Relaxed structures from a DFT study of these cases:
- H2 adsorbed on β-Si3N4(0001) with 6.0 OH and 6.0 NH per nm², carrying the product of O-H* + MoOF4 → O-MoOF3* + HF
- the reaction MoOF3* + H2 → MoHOF2* + HF on β-Si3N4(0001) with 6.0 OH and 6.0 NH per nm², carrying the product of O-H* + MoOF4 → O-MoOF3* + HF
- the reaction MoOF3* + H2 → MoHF3(OH)* on β-Si3N4(0001) with 6.0 OH and 6.0 NH per nm², carrying the product of O-H* + MoOF4 → O-MoOF3* + HF

They can include metastable forms and reference structures, such as a clean host or a free molecule. Learned potentials proposed many of the starting structures, and made any amorphous part.

A slab (F3H37MoN60O10Si45), relaxed in r2SCAN+rVV10 with the first 60 atoms held:
156
Lattice="13.1581 0 0 -6.5791 11.3953 0 0 0 27.5" pbc="T T F"
H 10.907 0.976 6
H 6.859 1.361 6
H 1.971 1.461 6
H 4.328 4.775 6
H 0.28 5.159 6
H 8.55 5.26 6
H -2.251 8.573 6
H 6.859 8.958 6
H 1.971 9.058 6
H 4.546 1.866 6.36
H -0.657 2.727 6.36
H 9.269 3.005 6.359
H -2.033 5.664 6.36
H 5.922 6.525 6.36
H 2.689 6.803 6.359
H 4.546 9.463 6.36
H -0.657 10.323 6.36
H -3.89 10.602 6.359
N 8.772 0 7.197
Si 10.487 0.212 7.197
Si 7.731 1.379 7.197
Si 1.52 2.207 7.197
N -0.203 2.392 7.197
N 4.609 2.426 7.197
N 8.752 2.779 7.197
N 2.193 3.798 7.197
Si 3.908 4.011 7.197
Si 1.152 5.177 7.197
Si 8.099 6.006 7.197
N -1.97 6.225 7.197
N 6.376 6.191 7.197
N 2.173 6.577 7.197
N -4.386 7.597 7.197
Si -2.672 7.809 7.197
Si 7.731 8.975 7.197
Si 1.52 9.804 7.197
N -0.203 9.989 7.197
N 4.609 10.023 7.197
N -4.406 10.375 7.197
N 4.386 0 8.649
N 10.985 1.02 8.649
N 1.97 1.372 8.649
N 6.783 1.406 8.649
Si 5.059 1.591 8.649
Si -1.152 2.42 8.649
Si 9.251 3.586 8.649
N -2.193 3.799 8.649
N 4.406 4.818 8.649
N 0.203 5.205 8.649
N 8.549 5.171 8.649
Si -1.52 5.389 8.649
Si 5.427 6.218 8.649
Si 2.672 7.384 8.649
N 4.386 7.597 8.649
N -2.173 8.617 8.649
N 1.97 8.969 8.649
N 6.782 9.003 8.649
Si 5.059 9.188 8.649
Si -1.152 10.017 8.649
Si -3.908 11.183 8.649
N 8.773 0 10.111
Si 10.493 0.2 10.094
Si 7.742 1.388 10.097
Si 1.511 2.207 10.102
N -0.216 2.392 10.098
N 4.616 2.414 10.1
N 8.768 2.789 10.1
N 2.19 3.797 10.111
Si 3.908 4.002 10.095
Si 1.161 5.187 10.098
Si 8.077 6.006 10.097
N -1.96 6.21 10.102
N 6.353 6.196 10.101
N 2.173 6.596 10.1
N -4.383 7.593 10.115
Si -2.666 7.794 10.091
Si 7.739 8.984 10.095
Si 1.505 9.807 10.095
N -0.222 9.984 10.109
N 4.612 10.008 10.096
N -4.386 10.382 10.103
N 10.997 1.002 11.541
N 4.374 4.822 11.535
N 0.22 5.206 11.548
N 8.51 5.165 11.544
N 1.94 8.984 11.548
N 6.787 8.992 11.533
N 1.968 1.378 11.553
N 6.808 1.411 11.556
Si 5.08 1.597 11.566
Si -1.154 2.406 11.562
Si 9.252 3.608 11.557
Si -1.491 5.386 11.565
Si 5.391 6.209 11.558
Si 2.648 7.404 11.57
N -2.169 8.593 11.557
Si 5.074 9.182 11.556
Si -1.162 9.997 11.578
Si -3.899 11.196 11.57
N -2.173 11.394 11.649
N -2.186 3.801 11.664
N 4.37 7.605 11.662
N 4.601 2.49 12.931
N -4.413 10.308 12.933
Si 10.482 0.224 13.004
Si 7.753 1.38 13.001
Si 1.558 2.209 13.017
N -0.151 2.404 12.963
N 8.772 2.749 12.971
Si 3.893 4.031 13.009
Si 1.151 5.153 13.016
Si 8.079 5.991 13.009
N 6.38 6.193 12.968
N -2.019 6.258 12.957
N 2.134 6.537 12.952
Si -2.757 7.79 12.961
Si 7.714 8.962 13.003
Si 1.56 9.817 13.014
N -0.179 10.007 13.038
N 4.583 10.05 12.961
N 8.781 0.012 13.113
N 2.195 3.796 13.136
N 8.723 7.575 13.102
H -0.414 10.894 13.49
H 9.549 2.653 13.625
H -0.465 3.102 13.637
H 6.074 6.894 13.642
H 4.149 9.428 13.642
H -2.389 5.634 13.671
H 2.79 6.619 13.722
H 4.872 2.048 13.804
H -4.171 10.762 13.809
O 10.922 1.091 14.318
O 1.979 1.324 14.333
O 6.746 1.372 14.298
H 11.85 1.372 14.268
H 8.425 4.237 14.264
O 4.336 4.851 14.348
O 0.197 5.076 14.344
H 5.26 5.139 14.303
O 8.609 5.188 14.327
O 6.767 8.928 14.331
O 2.196 9.03 14.291
H 6.069 9.599 14.299
O -2.334 8.555 14.369
H -0.331 5.867 14.503
H 1.647 8.357 14.71
H 7.023 0.831 15.049
H 2.518 1.775 14.986
F -2.042 11.064 15.085
F -0.022 7.975 15.424
Mo -1.241 9.427 15.521
F 0.28 10.478 15.894
O -1.901 9.142 17.015
H 8.162 8.145 21.791
H -4.389 7.852 22.101

A slab (F3H37MoN60O10Si45), relaxed in r2SCAN+rVV10 with the first 60 atoms held:
156
Lattice="13.1581 0 0 -6.5791 11.3953 0 0 0 27.5" pbc="T T F"
H 10.907 0.976 6
H 6.859 1.361 6
H 1.971 1.461 6
H 4.328 4.775 6
H 0.28 5.159 6
H 8.55 5.26 6
H -2.251 8.573 6
H 6.859 8.958 6
H 1.971 9.058 6
H 4.546 1.866 6.36
H -0.657 2.727 6.36
H 9.269 3.005 6.359
H -2.033 5.664 6.36
H 5.922 6.525 6.36
H 2.689 6.803 6.359
H 4.546 9.463 6.36
H -0.657 10.323 6.36
H -3.89 10.602 6.359
N 8.772 0 7.197
Si 10.487 0.212 7.197
Si 7.731 1.379 7.197
Si 1.52 2.207 7.197
N -0.203 2.392 7.197
N 4.609 2.426 7.197
N 8.752 2.779 7.197
N 2.193 3.798 7.197
Si 3.908 4.011 7.197
Si 1.152 5.177 7.197
Si 8.099 6.006 7.197
N -1.97 6.225 7.197
N 6.376 6.191 7.197
N 2.173 6.577 7.197
N -4.386 7.597 7.197
Si -2.672 7.809 7.197
Si 7.731 8.975 7.197
Si 1.52 9.804 7.197
N -0.203 9.989 7.197
N 4.609 10.023 7.197
N -4.406 10.375 7.197
N 4.386 0 8.649
N 10.985 1.02 8.649
N 1.97 1.372 8.649
N 6.783 1.406 8.649
Si 5.059 1.591 8.649
Si -1.152 2.42 8.649
Si 9.251 3.586 8.649
N -2.193 3.799 8.649
N 4.406 4.818 8.649
N 0.203 5.205 8.649
N 8.549 5.171 8.649
Si -1.52 5.389 8.649
Si 5.427 6.218 8.649
Si 2.672 7.384 8.649
N 4.386 7.597 8.649
N -2.173 8.617 8.649
N 1.97 8.969 8.649
N 6.782 9.003 8.649
Si 5.059 9.188 8.649
Si -1.152 10.017 8.649
Si -3.908 11.183 8.649
N 8.773 0 10.111
Si 10.493 0.2 10.094
Si 7.742 1.388 10.097
Si 1.511 2.206 10.102
N -0.216 2.392 10.098
N 4.616 2.414 10.1
N 8.768 2.789 10.1
N 2.191 3.796 10.111
Si 3.908 4.002 10.095
Si 1.161 5.186 10.098
Si 8.077 6.006 10.097
N -1.96 6.21 10.102
N 6.353 6.196 10.101
N 2.173 6.596 10.099
N -4.383 7.593 10.115
Si -2.666 7.793 10.091
Si 7.739 8.984 10.095
Si 1.505 9.808 10.095
N -0.222 9.984 10.109
N 4.611 10.008 10.096
N -4.386 10.381 10.103
N 10.997 1.002 11.542
N 4.376 4.822 11.534
N 0.221 5.204 11.548
N 8.51 5.165 11.545
N 1.94 8.985 11.548
N 6.787 8.991 11.533
N 1.968 1.379 11.553
N 6.807 1.411 11.556
Si 5.08 1.596 11.566
Si -1.153 2.405 11.563
Si 9.252 3.608 11.558
Si -1.491 5.386 11.565
Si 5.391 6.21 11.558
Si 2.648 7.404 11.57
N -2.17 8.593 11.557
Si 5.074 9.182 11.556
Si -1.163 9.997 11.578
Si -3.9 11.196 11.57
N -2.173 11.394 11.649
N -2.186 3.8 11.664
N 4.369 7.605 11.662
N 4.599 2.488 12.931
N -4.412 10.307 12.932
Si 10.482 0.225 13.004
Si 7.753 1.38 13.001
Si 1.559 2.207 13.02
N -0.15 2.403 12.964
N 8.771 2.749 12.972
Si 3.892 4.031 13.008
Si 1.151 5.152 13.017
Si 8.079 5.99 13.009
N 6.38 6.195 12.968
N -2.02 6.258 12.955
N 2.133 6.536 12.95
Si -2.758 7.79 12.96
Si 7.713 8.962 13.002
Si 1.56 9.817 13.015
N -0.18 10.007 13.039
N 4.582 10.05 12.961
N 8.78 0.012 13.113
N 2.196 3.795 13.136
N 8.722 7.575 13.103
H -0.413 10.895 13.49
H 9.549 2.652 13.625
H -0.465 3.098 13.639
H 6.075 6.899 13.64
H 4.15 9.428 13.642
H -2.38 5.635 13.674
H 2.781 6.63 13.726
H 4.869 2.05 13.805
H -4.186 10.771 13.807
O 10.921 1.09 14.318
O 1.971 1.323 14.336
O 6.745 1.371 14.297
H 11.85 1.37 14.269
H 8.424 4.237 14.264
O 4.341 4.853 14.346
O 0.199 5.078 14.345
H 5.263 5.147 14.29
O 8.606 5.188 14.328
O 6.767 8.929 14.331
O 2.197 9.027 14.289
H 6.07 9.6 14.299
O -2.333 8.552 14.369
H -0.314 5.877 14.515
H 1.637 8.373 14.724
H 7.027 0.835 15.05
H 2.57 1.743 14.96
F -2.044 11.06 15.095
F -0.018 7.97 15.415
Mo -1.239 9.421 15.52
F 0.282 10.471 15.893
H 4.026 2.81 16.11
H 4.12 2.095 16.303
O -1.896 9.131 17.014

A slab (F2H36MoN60O10Si45), relaxed in r2SCAN+rVV10 with the first 60 atoms held:
154
Lattice="13.1581 0 0 -6.5791 11.3953 0 0 0 27.5" pbc="T T F"
H 10.907 0.976 6
H 6.859 1.361 6
H 1.971 1.461 6
H 4.328 4.775 6
H 0.28 5.159 6
H 8.55 5.26 6
H -2.251 8.573 6
H 6.859 8.958 6
H 1.971 9.058 6
H 4.546 1.866 6.36
H -0.657 2.727 6.36
H 9.268 3.005 6.359
H -2.033 5.664 6.36
H 5.922 6.525 6.36
H 2.69 6.803 6.359
H 4.546 9.463 6.36
H -0.657 10.323 6.36
H -3.89 10.602 6.359
N 8.772 0 7.197
Si 10.487 0.212 7.197
Si 7.731 1.378 7.197
Si 1.52 2.207 7.197
N -0.203 2.392 7.197
N 4.609 2.426 7.197
N 8.752 2.779 7.197
N 2.193 3.798 7.197
Si 3.908 4.011 7.197
Si 1.152 5.177 7.197
Si 8.099 6.006 7.197
N -1.97 6.225 7.197
N 6.376 6.19 7.197
N 2.173 6.577 7.197
N -4.386 7.597 7.197
Si -2.672 7.809 7.197
Si 7.731 8.975 7.197
Si 1.52 9.804 7.197
N -0.203 9.989 7.197
N 4.609 10.023 7.197
N -4.406 10.375 7.197
N 4.386 0 8.649
N 10.985 1.02 8.649
N 1.97 1.372 8.649
N 6.782 1.406 8.649
Si 5.059 1.591 8.649
Si -1.152 2.42 8.649
Si 9.251 3.586 8.649
N -2.193 3.798 8.649
N 4.406 4.818 8.649
N 0.203 5.205 8.649
N 8.549 5.171 8.649
Si -1.52 5.39 8.649
Si 5.427 6.218 8.649
Si 2.672 7.384 8.649
N 4.386 7.597 8.649
N -2.173 8.617 8.649
N 1.97 8.969 8.649
N 6.782 9.003 8.649
Si 5.059 9.188 8.649
Si -1.152 10.017 8.649
Si -3.908 11.183 8.649
N 8.776 0.001 10.118
Si 10.495 0.199 10.099
Si 7.74 1.388 10.101
Si 1.508 2.209 10.102
N -0.219 2.395 10.1
N 4.616 2.416 10.101
N 8.765 2.79 10.099
N 2.189 3.8 10.118
Si 3.909 4.002 10.096
Si 1.16 5.191 10.098
Si 8.081 6.005 10.097
N -1.965 6.211 10.101
N 6.357 6.189 10.099
N 2.18 6.594 10.099
N 8.771 7.593 10.116
Si -2.671 7.798 10.095
Si 7.737 8.984 10.095
Si 1.509 9.807 10.096
N -0.218 9.985 10.097
N 4.619 10.008 10.099
N -4.395 10.386 10.105
N 4.378 4.825 11.537
N 8.521 5.171 11.548
N 1.967 8.983 11.542
N 6.792 8.978 11.537
N 4.392 0.004 11.636
N 10.998 0.996 11.55
N 1.964 1.388 11.559
N 6.805 1.41 11.556
Si 5.082 1.592 11.566
Si -1.159 2.405 11.565
Si 9.242 3.599 11.564
N 0.218 5.233 11.55
Si -1.502 5.385 11.561
Si 5.407 6.207 11.559
Si 2.665 7.407 11.561
N -2.184 8.606 11.552
Si 5.08 9.181 11.56
Si -1.162 10.011 11.56
Si -3.906 11.201 11.571
N -2.193 3.798 11.667
N 4.383 7.599 11.664
N 4.599 2.49 12.93
N -0.149 9.99 12.929
N -4.434 10.333 12.945
Si 10.481 0.219 13.017
Si 7.731 1.346 13.017
Si 1.557 2.23 13.012
N -0.151 2.425 12.963
N 8.755 2.726 12.967
Si 3.9 4.029 13.008
Si 1.15 5.171 13.016
Si 8.103 6.008 13.012
N -2.024 6.246 12.966
N 6.403 6.205 12.967
N 2.169 6.549 12.973
Si -2.71 7.816 12.986
Si 7.722 8.965 13.006
Si 1.537 9.808 13.009
N 4.584 10.043 12.968
N 8.759 7.594 13.141
N 2.196 3.818 13.153
N 2.205 11.389 13.156
H 9.526 2.64 13.63
H -0.464 3.136 13.624
H -2.502 5.625 13.62
H 2.94 6.458 13.634
H 6.092 6.909 13.637
H 4.134 9.421 13.638
H 4.873 2.05 13.802
H -0.597 10.358 13.761
H -4.349 10.874 13.803
H 11.864 1.388 14.242
H -0.567 5.764 14.233
O 10.943 1.09 14.32
O 2.006 1.335 14.316
O 6.738 1.407 14.321
H 8.433 4.238 14.253
O 4.344 4.873 14.335
O 0.165 5.132 14.319
H 5.271 5.153 14.29
O 8.636 5.186 14.318
H 1.838 8.048 14.266
O 6.77 8.92 14.331
O 2.045 8.994 14.333
H 6.067 9.585 14.3
O -2.15 8.572 14.357
H 6.894 0.774 15.027
H 2.315 1.825 15.081
F -1.323 10.735 15.628
Mo -2.549 9.342 15.987
O -3.916 10.27 16.199
F -3.057 7.763 16.789
H -1.558 9.354 17.372

A slab (F2H36MoN60O10Si45), relaxed in r2SCAN+rVV10 with the first 60 atoms held:
154
Lattice="13.1581 0 0 -6.5791 11.3953 0 0 0 27.5" pbc="T T F"
H 10.907 0.976 6
H 6.859 1.361 6
H 1.971 1.461 6
H 4.328 4.775 6
H 0.28 5.159 6
H 8.55 5.26 6
H -2.251 8.573 6
H 6.859 8.958 6
H 1.971 9.058 6
H 4.546 1.866 6.36
H -0.657 2.727 6.36
H 9.268 3.005 6.359
H -2.033 5.664 6.36
H 5.922 6.525 6.36
H 2.69 6.803 6.359
H 4.546 9.463 6.36
H -0.657 10.323 6.36
H -3.89 10.602 6.359
N 8.772 0 7.197
Si 10.487 0.212 7.197
Si 7.731 1.378 7.197
Si 1.52 2.207 7.197
N -0.203 2.392 7.197
N 4.609 2.426 7.197
N 8.752 2.779 7.197
N 2.193 3.798 7.197
Si 3.908 4.011 7.197
Si 1.152 5.177 7.197
Si 8.099 6.006 7.197
N -1.97 6.225 7.197
N 6.376 6.19 7.197
N 2.173 6.577 7.197
N -4.386 7.597 7.197
Si -2.672 7.809 7.197
Si 7.731 8.975 7.197
Si 1.52 9.804 7.197
N -0.203 9.989 7.197
N 4.609 10.023 7.197
N -4.406 10.375 7.197
N 4.386 0 8.649
N 10.985 1.02 8.649
N 1.97 1.372 8.649
N 6.782 1.406 8.649
Si 5.059 1.591 8.649
Si -1.152 2.42 8.649
Si 9.251 3.586 8.649
N -2.193 3.798 8.649
N 4.406 4.818 8.649
N 0.203 5.205 8.649
N 8.549 5.171 8.649
Si -1.52 5.39 8.649
Si 5.427 6.218 8.649
Si 2.672 7.384 8.649
N 4.386 7.597 8.649
N -2.173 8.617 8.649
N 1.97 8.969 8.649
N 6.782 9.003 8.649
Si 5.059 9.188 8.649
Si -1.152 10.017 8.649
Si -3.908 11.183 8.649
N 8.774 0 10.115
Si 10.494 0.2 10.095
Si 7.742 1.388 10.097
Si 1.51 2.207 10.101
N -0.217 2.393 10.098
N 4.617 2.415 10.1
N 8.769 2.788 10.1
N 2.19 3.797 10.112
Si 3.908 4.001 10.095
Si 1.16 5.187 10.098
Si 8.077 6.006 10.097
N -1.96 6.211 10.103
N 6.353 6.195 10.101
N 2.174 6.596 10.101
N -4.385 7.593 10.113
Si -2.668 7.795 10.093
Si 7.739 8.984 10.095
Si 1.504 9.807 10.095
N -0.222 9.986 10.107
N 4.611 10.008 10.097
N -4.388 10.383 10.104
N 10.998 1.001 11.543
N 4.376 4.821 11.535
N 8.511 5.165 11.544
N 1.942 8.983 11.548
N 6.787 8.992 11.533
N 1.966 1.379 11.553
N 6.807 1.411 11.556
Si 5.081 1.596 11.566
Si -1.154 2.408 11.563
Si 9.252 3.609 11.558
N 0.221 5.21 11.55
Si -1.492 5.391 11.568
Si 5.395 6.209 11.559
Si 2.65 7.404 11.57
N -2.175 8.598 11.555
Si 5.075 9.181 11.556
Si -1.163 9.998 11.576
Si -3.901 11.196 11.57
N 4.403 0.001 11.654
N -2.186 3.802 11.666
N 4.371 7.603 11.664
N 4.604 2.493 12.929
N -4.422 10.314 12.934
Si 10.485 0.223 13.005
Si 7.751 1.374 12.998
Si 1.56 2.213 13.013
N -0.151 2.409 12.965
N 8.772 2.744 12.971
Si 3.894 4.032 13.008
Si 1.151 5.157 13.017
Si 8.085 5.995 13.009
N 6.384 6.194 12.968
N -2.015 6.265 12.956
N 2.138 6.542 12.961
Si -2.748 7.802 12.972
Si 7.714 8.961 13.003
Si 1.553 9.818 13.012
N -0.174 9.999 13.016
N 4.583 10.048 12.962
N 8.783 0.01 13.125
N 2.195 3.799 13.136
N 8.727 7.578 13.1
H -0.449 10.826 13.549
H 9.552 2.645 13.62
H -0.463 3.116 13.631
H 6.079 6.898 13.64
H 4.14 9.425 13.637
H -2.366 5.644 13.681
H 2.83 6.577 13.704
H 4.799 2.02 13.804
H -4.169 10.757 13.812
H 11.854 1.385 14.249
O 10.93 1.091 14.317
O 2.015 1.33 14.323
O 6.738 1.363 14.294
H 8.431 4.236 14.252
O 4.333 4.86 14.345
O 0.2 5.071 14.347
H 5.258 5.146 14.299
O 8.612 5.186 14.325
O 6.765 8.927 14.33
O 2.174 9.043 14.308
H 6.062 9.593 14.289
O -2.344 8.562 14.381
H -0.286 5.878 14.55
H 1.682 8.274 14.619
H 2.38 1.846 15.047
H 7.073 0.922 15.081
F -0.009 7.843 15.441
F -1.807 11.038 15.389
Mo -1.222 9.286 15.639
H 0.285 10.104 15.756
O -1.713 9.005 17.202

A slab (F3H37MoN60O10Si45), relaxed in r2SCAN+rVV10 with the first 60 atoms held:
156
Lattice="13.1581 0 0 -6.5791 11.3953 0 0 0 27.5" pbc="T T F"
H 10.907 0.976 6
H 6.859 1.361 6
H 1.971 1.461 6
H 4.328 4.775 6
H 0.28 5.159 6
H 8.55 5.26 6
H -2.251 8.573 6
H 6.859 8.958 6
H 1.971 9.058 6
H 4.546 1.866 6.36
H -0.657 2.727 6.36
H 9.269 3.005 6.359
H -2.033 5.664 6.36
H 5.922 6.525 6.36
H 2.689 6.803 6.359
H 4.546 9.463 6.36
H -0.657 10.323 6.36
H -3.89 10.602 6.359
N 8.772 0 7.197
Si 10.487 0.212 7.197
Si 7.731 1.379 7.197
Si 1.52 2.207 7.197
N -0.203 2.392 7.197
N 4.609 2.426 7.197
N 8.752 2.779 7.197
N 2.193 3.798 7.197
Si 3.908 4.011 7.197
Si 1.152 5.177 7.197
Si 8.099 6.006 7.197
N -1.97 6.225 7.197
N 6.376 6.191 7.197
N 2.173 6.577 7.197
N -4.386 7.597 7.197
Si -2.672 7.809 7.197
Si 7.731 8.975 7.197
Si 1.52 9.804 7.197
N -0.203 9.989 7.197
N 4.609 10.023 7.197
N -4.406 10.375 7.197
N 4.386 0 8.649
N 10.985 1.02 8.649
N 1.97 1.372 8.649
N 6.783 1.406 8.649
Si 5.059 1.591 8.649
Si -1.152 2.42 8.649
Si 9.251 3.586 8.649
N -2.193 3.799 8.649
N 4.406 4.818 8.649
N 0.203 5.205 8.649
N 8.549 5.171 8.649
Si -1.52 5.389 8.649
Si 5.427 6.218 8.649
Si 2.672 7.384 8.649
N 4.386 7.597 8.649
N -2.173 8.617 8.649
N 1.97 8.969 8.649
N 6.782 9.003 8.649
Si 5.059 9.188 8.649
Si -1.152 10.017 8.649
Si -3.908 11.183 8.649
N 8.773 0 10.111
Si 10.493 0.2 10.094
Si 7.742 1.388 10.097
Si 1.51 2.207 10.102
N -0.216 2.392 10.097
N 4.616 2.414 10.1
N 8.768 2.789 10.1
N 2.19 3.796 10.111
Si 3.908 4.002 10.095
Si 1.161 5.187 10.098
Si 8.076 6.006 10.097
N -1.96 6.21 10.102
N 6.353 6.196 10.101
N 2.173 6.596 10.1
N -4.383 7.593 10.115
Si -2.666 7.794 10.091
Si 7.739 8.984 10.095
Si 1.506 9.808 10.095
N -0.222 9.984 10.109
N 4.612 10.008 10.096
N -4.386 10.382 10.103
N 10.997 1.002 11.541
N 4.374 4.822 11.535
N 0.22 5.205 11.548
N 8.51 5.165 11.544
N 1.941 8.985 11.548
N 6.787 8.992 11.533
N 1.968 1.378 11.553
N 6.807 1.411 11.556
Si 5.08 1.597 11.565
Si -1.154 2.406 11.562
Si 9.252 3.609 11.557
Si -1.491 5.386 11.565
Si 5.391 6.209 11.559
Si 2.648 7.404 11.57
N -2.169 8.593 11.557
Si 5.074 9.182 11.556
Si -1.162 9.997 11.578
Si -3.899 11.196 11.57
N -2.173 11.394 11.649
N -2.186 3.801 11.664
N 4.369 7.605 11.662
N 4.601 2.49 12.931
N -4.412 10.308 12.933
Si 10.482 0.225 13.004
Si 7.753 1.38 13.001
Si 1.558 2.209 13.017
N -0.151 2.404 12.963
N 8.772 2.749 12.971
Si 3.892 4.031 13.01
Si 1.151 5.153 13.016
Si 8.079 5.991 13.009
N 6.38 6.193 12.968
N -2.019 6.257 12.957
N 2.133 6.536 12.95
Si -2.757 7.79 12.961
Si 7.714 8.962 13.003
Si 1.56 9.817 13.015
N -0.179 10.008 13.038
N 4.582 10.05 12.961
N 8.781 0.012 13.113
N 2.195 3.795 13.136
N 8.723 7.575 13.103
H -0.414 10.895 13.489
H 9.549 2.653 13.625
H -0.464 3.104 13.636
H 6.073 6.893 13.643
H 4.15 9.428 13.643
H -2.39 5.633 13.67
H 2.782 6.627 13.725
H 4.865 2.045 13.804
H -4.171 10.763 13.809
O 10.923 1.091 14.317
O 1.981 1.323 14.332
O 6.746 1.373 14.298
H 11.85 1.375 14.262
H 8.425 4.238 14.265
O 4.336 4.85 14.349
O 0.197 5.076 14.344
H 5.26 5.136 14.306
O 8.609 5.189 14.327
O 6.768 8.929 14.331
O 2.196 9.028 14.29
H 6.069 9.6 14.299
O -2.333 8.555 14.369
H -0.333 5.866 14.5
H 1.638 8.372 14.724
H 7.023 0.831 15.048
H 2.509 1.78 14.99
F -2.043 11.065 15.084
F -0.02 7.979 15.426
Mo -1.242 9.428 15.521
F 0.279 10.48 15.893
O -1.903 9.143 17.014
H 7.999 8.261 21.72
H 8.58 7.888 21.99

A slab (F3H37MoN60O10Si45), relaxed in r2SCAN+rVV10 with the first 60 atoms held:
156
Lattice="13.1581 0 0 -6.5791 11.3953 0 0 0 27.5" pbc="T T F"
H 10.907 0.976 6
H 6.859 1.361 6
H 1.971 1.461 6
H 4.328 4.775 6
H 0.28 5.159 6
H 8.55 5.26 6
H -2.251 8.573 6
H 6.859 8.958 6
H 1.971 9.058 6
H 4.546 1.866 6.36
H -0.657 2.727 6.36
H 9.269 3.005 6.359
H -2.033 5.664 6.36
H 5.922 6.525 6.36
H 2.689 6.803 6.359
H 4.546 9.463 6.36
H -0.657 10.323 6.36
H -3.89 10.602 6.359
N 8.772 0 7.197
Si 10.487 0.212 7.197
Si 7.731 1.379 7.197
Si 1.52 2.207 7.197
N -0.203 2.392 7.197
N 4.609 2.426 7.197
N 8.752 2.779 7.197
N 2.193 3.798 7.197
Si 3.908 4.011 7.197
Si 1.152 5.177 7.197
Si 8.099 6.006 7.197
N -1.97 6.225 7.197
N 6.376 6.191 7.197
N 2.173 6.577 7.197
N -4.386 7.597 7.197
Si -2.672 7.809 7.197
Si 7.731 8.975 7.197
Si 1.52 9.804 7.197
N -0.203 9.989 7.197
N 4.609 10.023 7.197
N -4.406 10.375 7.197
N 4.386 0 8.649
N 10.985 1.02 8.649
N 1.97 1.372 8.649
N 6.783 1.406 8.649
Si 5.059 1.591 8.649
Si -1.152 2.42 8.649
Si 9.251 3.586 8.649
N -2.193 3.799 8.649
N 4.406 4.818 8.649
N 0.203 5.205 8.649
N 8.549 5.171 8.649
Si -1.52 5.389 8.649
Si 5.427 6.218 8.649
Si 2.672 7.384 8.649
N 4.386 7.597 8.649
N -2.173 8.617 8.649
N 1.97 8.969 8.649
N 6.782 9.003 8.649
Si 5.059 9.188 8.649
Si -1.152 10.017 8.649
Si -3.908 11.183 8.649
N 8.773 0 10.111
Si 10.493 0.2 10.095
Si 7.742 1.388 10.098
Si 1.511 2.207 10.102
N -0.216 2.391 10.098
N 4.616 2.414 10.101
N 8.768 2.789 10.1
N 2.191 3.797 10.11
Si 3.908 4.002 10.095
Si 1.161 5.187 10.097
Si 8.076 6.006 10.097
N -1.96 6.209 10.102
N 6.353 6.196 10.101
N 2.173 6.597 10.1
N -4.383 7.593 10.116
Si -2.666 7.793 10.091
Si 7.739 8.984 10.095
Si 1.506 9.808 10.095
N -0.222 9.984 10.109
N 4.612 10.008 10.096
N -4.386 10.382 10.103
N 10.996 1.002 11.542
N 4.375 4.822 11.534
N 0.221 5.205 11.547
N 8.51 5.164 11.545
N 1.94 8.985 11.548
N 6.787 8.991 11.533
N 1.971 1.379 11.553
N 6.807 1.413 11.557
Si 5.079 1.596 11.566
Si -1.152 2.405 11.563
Si 9.254 3.608 11.557
Si -1.49 5.386 11.565
Si 5.391 6.21 11.558
Si 2.647 7.404 11.571
N -2.17 8.593 11.556
Si 5.074 9.182 11.556
Si -1.163 9.997 11.577
Si -3.899 11.196 11.569
N -2.173 11.393 11.647
N -2.185 3.8 11.664
N 4.369 7.605 11.661
N 4.599 2.487 12.933
N -4.412 10.306 12.931
Si 10.482 0.224 13.004
Si 7.754 1.381 13.001
Si 1.56 2.208 13.019
N -0.15 2.4 12.964
N 8.774 2.749 12.972
Si 3.893 4.032 13.009
Si 1.151 5.152 13.016
Si 8.078 5.99 13.009
N 6.38 6.195 12.967
N -2.017 6.258 12.955
N 2.132 6.536 12.951
Si -2.756 7.79 12.961
Si 7.714 8.961 13.002
Si 1.559 9.817 13.015
N -0.18 10.009 13.037
N 4.582 10.05 12.961
N 8.78 0.012 13.114
N 2.197 3.795 13.133
N 8.723 7.574 13.104
H -0.415 10.896 13.488
H 9.552 2.65 13.624
H -0.464 3.096 13.64
H 6.073 6.896 13.641
H 4.15 9.427 13.643
H -2.375 5.636 13.676
H 2.781 6.628 13.726
H 4.912 2.068 13.803
H -4.181 10.765 13.807
O 10.921 1.09 14.319
O 1.964 1.324 14.34
O 6.748 1.378 14.298
H 11.849 1.369 14.272
H 8.427 4.233 14.257
O 4.341 4.849 14.348
O 0.197 5.072 14.343
H 5.264 5.141 14.298
O 8.602 5.185 14.328
O 6.769 8.929 14.331
O 2.193 9.028 14.291
H 6.071 9.6 14.3
O -2.335 8.56 14.367
H -0.349 5.852 14.495
H 1.635 8.371 14.723
H 2.597 1.719 14.943
H 7.02 0.836 15.05
F -2.049 11.074 15.074
F -0.025 7.989 15.438
Mo -1.249 9.437 15.52
F 0.271 10.49 15.894
H -2.637 5.907 16.113
H -1.95 5.929 16.399
O -1.92 9.163 17.011
